Relaxed crystal structures

SmMgPd (P-62m), relaxed in r2SCAN:
{"group": "P-62m", "cell": {"a": 7.574, "c": 4.051}, "sites": [["Sm", "3f", 0.415, 0, 0], ["Pd", "1a", 0, 0, 0], ["Pd", "2d", "1/3", "2/3", 0.5], ["Mg", "3g", 0.7611, 0, 0.5]]}

SmPdIn (P-62m), relaxed in r2SCAN:
{"group": "P-62m", "cell": {"a": 7.672, "c": 3.99}, "sites": [["Sm", "3f", 0.412, 0, 0], ["Pd", "1a", 0, 0, 0], ["Pd", "2d", "1/3", "2/3", 0.5], ["In", "3g", 0.7477, 0, 0.5]]}

Sm6PdCd2 (P-62m), relaxed in r2SCAN:
{"group": "P-62m", "cell": {"a": 8.916, "c": 3.8}, "sites": [["Sm", "3f", 0.403, 0, 0], ["Pd", "1a", 0, 0, 0], ["Cd", "2d", "1/3", "2/3", 0.5], ["Sm", "3g", 0.7539, 0, 0.5]]}

SmScPd (P-62m), relaxed in r2SCAN:
{"group": "P-62m", "cell": {"a": 7.148, "c": 4.815}, "sites": [["Sm", "3f", 0.4044, 0, 0], ["Pd", "1a", 0, 0, 0], ["Pd", "2d", "1/3", "2/3", 0.5], ["Sc", "3g", 0.7398, 0, 0.5]]}

Sm3Sc3IrPd2 (P-62m), relaxed in r2SCAN:
{"group": "P-62m", "cell": {"a": 7.201, "c": 4.634}, "sites": [["Sm", "3f", 0.4056, 0, 0], ["Ir", "1a", 0, 0, 0], ["Pd", "2d", "1/3", "2/3", 0.5], ["Sc", "3g", 0.7512, 0, 0.5]]}

Sm3Sc3Pd2Pt (P-62m), relaxed in r2SCAN:
{"group": "P-62m", "cell": {"a": 7.167, "c": 4.741}, "sites": [["Sm", "3f", 0.4061, 0, 0], ["Pt", "1a", 0, 0, 0], ["Pd", "2d", "1/3", "2/3", 0.5], ["Sc", "3g", 0.7448, 0, 0.5]]}

SmPdAl (P-62m), relaxed in r2SCAN:
{"group": "P-62m", "cell": {"a": 7.15, "c": 4.174}, "sites": [["Sm", "3f", 0.4185, 0, 0], ["Pd", "1a", 0, 0, 0], ["Pd", "2d", "1/3", "2/3", 0.5], ["Al", "3g", 0.7707, 0, 0.5]]}

Sm3Sc3Pd2Pt (P-62m), relaxed in BEEF-vdW:
{"group": "P-62m", "cell": {"a": 7.242, "c": 4.737}, "sites": [["Sm", "3f", 0.4079, 0, 0], ["Pt", "1a", 0, 0, 0], ["Pd", "2d", "1/3", "2/3", 0.5], ["Sc", "3g", 0.7478, 0, 0.5]]}

SmPdTl (P-62m), relaxed in r2SCAN:
{"group": "P-62m", "cell": {"a": 7.879, "c": 3.839}, "sites": [["Sm", "3f", 0.404, 0, 0], ["Pd", "1a", 0, 0, 0], ["Pd", "2d", "1/3", "2/3", 0.5], ["Tl", "3g", 0.7344, 0, 0.5]]}

Sm3Sc3Pd2Au (P-62m), relaxed in r2SCAN:
{"group": "P-62m", "cell": {"a": 7.185, "c": 4.832}, "sites": [["Sm", "3f", 0.4098, 0, 0], ["Au", "1a", 0, 0, 0], ["Pd", "2d", "1/3", "2/3", 0.5], ["Sc", "3g", 0.7386, 0, 0.5]]}

Sm3Sc3Pd2Ag (P-62m), relaxed in r2SCAN:
{"group": "P-62m", "cell": {"a": 7.181, "c": 4.903}, "sites": [["Sm", "3f", 0.4108, 0, 0], ["Ag", "1a", 0, 0, 0], ["Pd", "2d", "1/3", "2/3", 0.5], ["Sc", "3g", 0.7342, 0, 0.5]]}
